Relaxed structures from a DFT study of a C dangling bond (backed by three Si, a C adatom on the hollow site) near the interface of SiO2 on the polar faces of 4H-SiC (model 4)

They can include metastable forms and reference structures, such as a clean host or a free molecule. Learned potentials proposed many of the starting structures, and made any amorphous part.

A periodic cell (C184H15O124Si236, net moment 1 μB), relaxed in HSE06:
559
Lattice="10.6704 11.089 0 -11.524 11.089 0 -0.2095 -0.4619 25.8273" pbc="T T T"
C -0.883 9.211 0.565
C -1.31 20.3 0.566
C 0.761 3.331 0.727
C -2.215 4.124 0.662
C -3.923 9.961 0.681
C 7.174 9.961 0.681
C -9.88 11.481 0.733
C 1.217 11.481 0.734
C -1.787 12.212 0.735
C 9.31 12.213 0.735
C -4.816 13.007 0.703
C 6.282 13.007 0.704
C 0.333 14.419 0.729
C -2.642 15.212 0.662
C 2.945 5.533 0.796
C -0.042 6.282 0.78
C -3.051 7.03 0.81
C -6.028 7.736 0.846
C 5.069 7.736 0.846
C -8.913 8.563 0.778
C 2.184 8.563 0.779
C -6.917 10.665 0.764
C 4.18 10.665 0.764
C -7.755 13.663 0.849
C 3.342 13.662 0.85
C -5.603 15.803 0.823
C 5.495 15.803 0.823
C 2.518 16.622 0.798
C -0.468 17.37 0.78
C -3.478 18.119 0.809
Si 1.681 6.791 1.325
Si -1.328 7.521 1.326
Si 0.803 9.745 1.327
Si -2.179 10.457 1.266
Si 8.918 10.457 1.266
Si -5.207 11.239 1.269
Si 5.89 11.239 1.27
Si -3.075 13.462 1.311
Si 8.022 13.463 1.311
Si 1.254 17.88 1.325
Si -1.754 18.61 1.326
Si 0.377 20.834 1.326
Si 0.349 1.609 1.361
Si 2.478 3.817 1.373
Si -0.504 4.571 1.356
Si -3.472 5.304 1.393
Si 4.645 6.005 1.379
Si -4.327 8.24 1.397
Si 6.77 8.24 1.397
Si -8.176 11.93 1.395
Si 2.921 11.929 1.396
Si -0.078 12.697 1.362
Si 2.051 14.906 1.373
Si -0.932 15.66 1.357
Si -3.899 16.393 1.393
Si 4.218 17.093 1.38
Si -7.256 8.97 1.535
Si 3.841 8.97 1.535
Si -6.08 14.146 1.535
Si 5.018 14.146 1.535
C 0.364 1.599 3.247
C -0.494 4.559 3.248
C 1.664 6.791 3.235
C -1.331 7.525 3.232
C 0.795 9.725 3.229
C -2.185 10.46 3.191
C 8.912 10.46 3.19
C -5.172 11.217 3.205
C 5.925 11.217 3.206
C -0.063 12.688 3.249
C -3.053 13.439 3.223
C 8.044 13.439 3.223
C -0.921 15.647 3.249
C 1.237 17.88 3.235
C -1.758 18.614 3.231
C 0.369 20.814 3.228
C 2.491 3.813 3.269
C -3.472 5.294 3.279
C 4.657 6.017 3.279
C -4.32 8.257 3.279
C 6.777 8.257 3.279
C -8.168 11.935 3.281
C 2.929 11.935 3.282
C 2.064 14.902 3.27
C -3.898 16.383 3.278
C 4.231 17.106 3.279
C -7.286 8.986 3.366
C 3.811 8.986 3.366
C -6.045 14.149 3.366
C 5.051 14.149 3.367
Si -1.773 12.192 3.848
Si 9.324 12.192 3.847
Si 0.784 3.325 3.879
Si -2.192 4.061 3.883
Si 2.933 5.542 3.875
Si -0.051 6.292 3.857
Si -3.033 7.025 3.883
Si -6.009 7.742 3.925
Si 5.088 7.742 3.925
Si 2.077 8.499 3.896
Si -0.912 9.239 3.86
Si -3.892 9.986 3.857
Si 7.205 9.986 3.856
Si -6.865 10.726 3.904
Si 4.232 10.726 3.905
Si -9.881 11.45 3.876
Si 1.216 11.45 3.877
Si -4.741 12.921 3.895
Si 6.356 12.921 3.895
Si -7.764 13.662 3.921
Si 3.333 13.662 3.922
Si 0.357 14.413 3.88
Si -2.619 15.15 3.884
Si -5.597 15.887 3.923
Si 5.5 15.887 3.923
Si 2.507 16.631 3.875
Si -0.478 17.38 3.857
Si -3.46 18.114 3.883
Si 1.65 19.588 3.895
Si -1.339 20.328 3.858
C -0.056 6.283 5.75
C -1.77 12.191 5.748
C 9.327 12.191 5.746
C -0.482 17.372 5.749
C -1.339 20.331 5.749
C 0.788 3.32 5.762
C -2.189 4.055 5.769
C 2.932 5.542 5.76
C -3.039 7.019 5.77
C -6.019 7.753 5.796
C 5.077 7.753 5.796
C 2.074 8.502 5.775
C -0.912 9.242 5.751
C -3.894 9.984 5.755
C 7.203 9.984 5.754
C -6.87 10.723 5.784
C 4.226 10.723 5.785
C -9.876 11.453 5.762
C 1.221 11.453 5.764
C -4.741 12.924 5.782
C 6.356 12.925 5.782
C -7.746 13.665 5.792
C 3.35 13.665 5.793
C 0.361 14.408 5.763
C -2.616 15.143 5.769
C -5.595 15.887 5.794
C 5.502 15.887 5.795
C 2.506 16.631 5.76
C -3.466 18.108 5.769
C 1.647 19.59 5.773
Si 2.068 2.093 6.399
Si -0.913 2.822 6.4
Si 1.222 5.046 6.38
Si -1.76 5.782 6.39
Si -4.745 6.522 6.415
Si 3.36 7.265 6.398
Si 0.365 8.008 6.391
Si -2.618 8.749 6.389
Si -5.594 9.486 6.411
Si 5.503 9.486 6.411
Si -8.586 10.228 6.396
Si 2.511 10.228 6.398
Si -0.488 10.966 6.388
Si 10.609 10.966 6.386
Si -3.465 11.697 6.409
Si 7.632 11.697 6.408
Si -6.45 12.439 6.418
Si 4.647 12.439 6.419
Si 1.641 13.181 6.401
Si -1.34 13.911 6.401
Si -4.315 14.65 6.415
Si 6.781 14.65 6.415
Si -7.311 15.395 6.396
Si 3.786 15.395 6.396
Si 0.795 16.135 6.38
Si -2.187 16.87 6.389
Si -5.172 17.611 6.414
Si 2.934 18.354 6.397
Si -0.061 19.097 6.39
Si -3.045 19.838 6.387
C -0.057 -0.117 8.278
C 2.074 2.101 8.281
C -0.911 2.819 8.303
C -3.887 3.561 8.309
C 1.224 5.044 8.263
C -1.765 5.779 8.28
C -4.757 6.521 8.297
C 6.339 6.521 8.296
C -7.736 7.262 8.281
C 3.361 7.263 8.283
C 0.366 8.008 8.284
C -2.621 8.747 8.282
C 8.476 8.747 8.28
C -5.595 9.486 8.309
C 5.502 9.486 8.309
C -8.584 10.228 8.284
C 2.513 10.228 8.287
C -0.484 10.972 8.281
C -3.467 11.697 8.306
C 7.63 11.697 8.305
C -6.447 12.434 8.309
C 4.65 12.434 8.31
C 1.647 13.189 8.285
C -1.338 13.908 8.304
C -4.313 14.65 8.31
C -7.305 15.389 8.273
C 3.792 15.389 8.273
C 0.798 16.132 8.263
C -2.192 16.867 8.279
C -0.061 19.097 8.281
Si -1.342 1.094 8.939
Si 0.794 3.332 8.915
Si -2.178 4.058 8.934
Si -5.179 4.79 8.911
Si 2.936 5.526 8.881
Si -0.055 6.269 8.886
Si -3.051 7.015 8.893
Si -6.035 7.761 8.92
Si 5.063 7.761 8.92
Si -9.013 8.499 8.892
Si 2.083 8.499 8.896
Si -0.915 9.251 8.898
Si -3.887 9.978 8.938
Si 7.21 9.978 8.938
Si -6.881 10.709 8.939
Si 4.217 10.709 8.94
Si -9.867 11.468 8.891
Si 1.23 11.467 8.897
Si -1.768 12.184 8.941
Si -4.742 12.929 8.943
Si 6.355 12.929 8.942
Si -7.735 13.669 8.896
Si 3.362 13.669 8.897
Si 0.367 14.421 8.917
Si -2.605 15.147 8.935
Si -5.605 15.879 8.911
Si 2.509 16.615 8.88
Si -0.481 17.358 8.884
Si -3.479 18.103 8.89
Si -1.343 20.341 8.893
C 2.94 5.511 10.747
C 2.513 16.6 10.744
C -1.348 1.09 10.845
C 0.794 3.338 10.809
C -2.173 4.062 10.836
C -5.186 4.783 10.792
C -0.049 6.267 10.758
C -3.058 7.013 10.761
C -6.039 7.763 10.812
C 5.059 7.763 10.812
C -9.013 8.494 10.767
C 2.084 8.494 10.773
C -0.911 9.256 10.776
C -3.886 9.98 10.839
C 7.212 9.98 10.839
C -6.882 10.703 10.845
C 4.215 10.703 10.846
C -9.86 11.481 10.758
C 1.237 11.477 10.768
C -1.775 12.179 10.847
C -4.741 12.931 10.838
C 6.355 12.931 10.838
C -7.73 13.663 10.764
C 3.367 13.662 10.765
C 0.367 14.428 10.812
C -2.599 15.152 10.838
C -5.612 15.872 10.792
C -0.476 17.357 10.754
C -3.485 18.101 10.757
C -1.338 20.346 10.77
Si -1.332 7.512 11.326
Si 1.242 17.836 11.346
Si -1.76 18.601 11.319
Si 0.369 1.605 11.406
Si 2.526 3.784 11.41
Si -3.484 5.286 11.411
Si -6.471 6.025 11.39
Si 4.628 6.025 11.391
Si 1.669 6.748 11.35
Si -4.321 8.252 11.427
Si 6.778 8.251 11.426
Si -10.285 9.755 11.351
Si 0.811 9.751 11.365
Si -8.155 11.968 11.429
Si 2.942 11.968 11.433
Si -0.058 12.695 11.41
Si -6.052 14.146 11.441
Si 5.044 14.146 11.441
Si 2.099 14.874 11.411
Si -3.909 16.376 11.41
Si -2.611 2.344 11.488
Si -0.469 4.578 11.488
Si -7.336 8.974 11.48
Si 3.765 8.974 11.479
Si -2.183 10.446 11.518
Si 8.916 10.445 11.517
Si -5.171 11.208 11.479
Si 5.928 11.208 11.479
Si -3.038 13.434 11.489
Si -0.895 15.672 11.492
C -1.346 7.507 13.144
C -1.767 18.599 13.133
C 1.711 6.686 13.192
C -10.243 9.805 13.191
C 0.854 9.804 13.212
C 1.279 17.782 13.185
C 0.354 1.609 13.261
C 2.645 3.657 13.309
C -3.525 5.272 13.29
C -6.492 6.028 13.259
C 4.609 6.027 13.259
C -4.318 8.245 13.315
C 6.786 8.243 13.315
C -8.117 12.125 13.345
C 2.982 12.127 13.348
C -0.073 12.701 13.265
C 2.218 14.749 13.311
C -3.948 16.363 13.29
C -2.629 2.358 13.409
C 3.744 8.974 13.449
C -5.174 11.211 13.378
C 5.927 11.211 13.377
C -3.056 13.448 13.411
C -6.214 14.098 13.356
C 4.883 14.098 13.357
C -0.44 4.599 13.485
C -7.362 8.974 13.452
C -2.178 10.415 13.542
C 8.925 10.411 13.54
C -0.865 15.7 13.492
Si -3 7.012 13.812
C -7.741 13.661 13.77
C 3.356 13.664 13.771
Si -3.416 18.102 13.81
Si -5.279 4.772 13.883
Si 2.946 5.449 13.868
Si 0.005 6.452 13.906
Si -6.007 7.706 13.922
Si 5.097 7.704 13.92
Si 1.927 8.423 13.917
Si -0.756 9.112 13.935
Si -9.85 11.511 13.859
Si 1.249 11.517 13.868
Si -5.701 15.861 13.883
Si 2.512 16.546 13.865
Si -0.418 17.569 13.92
Si 1.479 19.513 13.912
Si -1.167 20.193 13.926
Si -1.312 1.106 13.993
Si 0.869 3.278 13.951
Si -2.227 4.113 14.012
Si -6.908 10.755 13.965
Si 4.194 10.757 13.965
Si -1.74 12.198 13.997
Si -4.791 12.951 14.004
Si 6.307 12.951 14.003
Si 0.44 14.375 13.954
Si -2.65 15.204 14.012
Si -3.964 9.937 14.06
Si 7.139 9.936 14.059
H -7.759 13.676 14.861
H 3.338 13.679 14.863
C 0.389 7.989 15.07
C -0.038 19.102 15.131
O -2.674 6.983 15.42
O -3.078 18.067 15.419
O -5.44 4.896 15.511
O 2.828 5.417 15.497
O -5.73 7.497 15.535
O 5.373 7.497 15.533
O -10.025 11.534 15.505
O 1.079 11.55 15.513
O -5.859 15.985 15.51
O 2.387 16.521 15.496
O -1.038 1.207 15.623
O 0.886 3.014 15.593
O -2.478 4.359 15.634
O -6.858 10.667 15.607
O 4.244 10.668 15.606
O -1.463 12.299 15.626
O -4.605 13.013 15.634
O 6.497 13.012 15.633
O 0.454 14.114 15.596
O -2.904 15.444 15.635
O -4.349 9.858 15.684
O 6.752 9.856 15.683
Si 0.471 1.536 16.162
Si 0.044 12.634 16.167
H -0.034 19.16 16.212
Si -2.637 5.754 16.477
Si -5.487 6.2 16.491
Si 5.614 6.2 16.489
Si -3.06 16.837 16.477
Si -5.663 10.21 16.608
Si 5.438 10.207 16.608
Si 2.898 5.502 17.105
Si 2.471 16.582 17.104
Si -4.817 12.937 17.23
Si 6.288 12.933 17.229
O -4.053 6.018 17.278
O -4.475 17.111 17.276
O -1.309 5.763 17.38
O -1.738 16.838 17.392
O 1.452 6.123 17.507
O -6.792 6.26 17.454
O 4.311 6.262 17.453
O 1.019 17.186 17.524
O -5.289 11.445 17.565
O 5.818 11.441 17.564
O -6.021 13.95 17.569
O 5.083 13.943 17.57
O 0.566 1.454 17.75
O -6.248 9.201 17.758
O 4.85 9.202 17.758
O 0.137 12.56 17.754
O 3.188 4.122 17.901
O 2.769 15.199 17.89
Si -0.016 6.245 18.201
O -3.533 13.115 18.215
O 7.571 13.112 18.214
Si -0.447 17.303 18.225
O -0.354 7.79 18.551
Si -7.065 14.527 18.649
Si 4.04 14.524 18.647
O -0.772 18.859 18.558
O -0.602 10.401 19.133
O -1.026 21.475 19.129
Si 0.236 0.878 19.216
Si -0.192 11.978 19.219
Si -6.531 9.623 19.312
Si 4.567 9.627 19.311
O 0.052 5.275 19.521
O -7.599 10.828 19.473
O 3.503 10.836 19.472
O -7.779 13.38 19.484
O 3.322 13.386 19.49
O -0.382 16.342 19.545
Si -0.026 8.968 19.602
Si -0.452 20.044 19.608
O -6.131 15.402 19.667
O 4.973 15.403 19.663
O -0.992 1.77 19.798
O -9.524 9.008 19.758
O 1.573 9.019 19.757
O -1.421 12.87 19.8
Si -3.04 13.056 19.774
Si 8.06 13.053 19.773
O -5.154 9.993 20.013
O 5.948 9.992 20.009
O -9.944 12.038 20.115
O 1.155 12.048 20.116
O 2.248 6.479 20.232
O -7.083 8.366 20.18
O 4.014 8.375 20.184
Si -8.326 12.069 20.196
Si 2.773 12.073 20.198
O 1.817 17.559 20.237
O -3.181 3.372 20.383
O -3.612 14.463 20.383
Si -8.579 8.023 20.621
Si 2.516 8.032 20.619
Si 1.071 5.474 20.741
O -3.584 11.848 20.724
O 7.515 11.847 20.726
Si -5.088 14.985 20.848
Si 6.013 14.986 20.846
Si 0.646 16.552 20.758
O -2.86 9.279 20.949
O 8.242 9.28 20.951
O -0.537 8.505 21.069
Si -4.048 10.346 21.091
Si 7.05 10.344 21.091
O -0.964 19.583 21.074
O 1.778 4.169 21.398
O 1.357 15.251 21.411
O -5.726 13.702 21.59
O 5.373 13.706 21.59
O -2.521 6.761 21.741
O -2.952 17.848 21.742
Si -1.946 8.271 21.8
O -7.884 12.192 21.762
O 3.215 12.194 21.764
Si -2.375 19.357 21.804
O -4.545 5.151 21.857
O -4.976 16.238 21.86
O 0.376 6.196 22.013
O -0.048 17.279 22.026
O -8.96 8.211 22.2
O 2.134 8.216 22.198
Si -6.958 13.275 22.517
Si 4.143 13.275 22.519
O -4.562 10.072 22.61
O 6.535 10.069 22.609
Si -3.612 6.112 22.751
Si -4.042 17.199 22.753
Si 2.423 4.378 22.889
O -7.746 14.628 22.925
O 3.357 14.626 22.937
Si 2.002 15.464 22.901
Si 1.371 7.03 23.012
Si 0.949 18.117 23.021
O 2.582 5.954 23.295
O 2.161 17.042 23.303
O -4.467 7.382 23.378
O 6.628 7.38 23.381
O -1.899 8.579 23.405
O -2.326 19.664 23.408
Si -4.857 8.947 23.743
Si 6.238 8.946 23.744
O -2.878 5.176 23.897
O -6.33 12.67 23.891
O 4.772 12.665 23.891
O -3.305 16.264 23.898
O -6.462 9.034 23.976
O 4.634 9.034 23.976
O 0.974 1.426 24.136
O -0.979 3.27 24.115
O 1.478 3.909 24.085
O -0.013 10.061 24.098
O 0.547 12.516 24.137
O -3.872 13.642 24.074
O 7.226 13.643 24.075
O -1.405 14.36 24.115
O 1.053 14.999 24.095
O -0.441 21.149 24.097
O 0.33 7.471 24.171
O -8.556 10.747 24.172
O 2.542 10.749 24.173
O -0.094 18.56 24.177
Si -0.719 8.682 24.522
Si -1.146 19.771 24.524
Si -2.451 3.741 24.595
Si -2.878 14.829 24.595
Si 0.468 2.849 24.707
Si -10.053 11.095 24.706
Si 1.044 11.096 24.706
Si 0.04 13.937 24.71
Si -7.634 9.626 24.903
Si 3.462 9.627 24.904
Si -5.259 13.377 24.878
Si 5.84 13.376 24.88
O -4.067 9.452 25.068
O 7.029 9.452 25.067
O -8.647 8.336 25.236
O 2.448 8.337 25.237
O -5.78 14.932 25.25
O 5.317 14.93 25.251
H 2.766 5.079 25.533
H -0.251 5.81 25.513
H -3.299 6.561 25.547
H -1.986 11.764 25.464
H 9.11 11.765 25.463
H 2.34 16.168 25.535
H -0.678 16.897 25.513
H -3.726 17.65 25.547
H -6.298 7.284 25.581
H 4.798 7.284 25.582
H -7.896 13.21 25.585
H 3.201 13.209 25.585
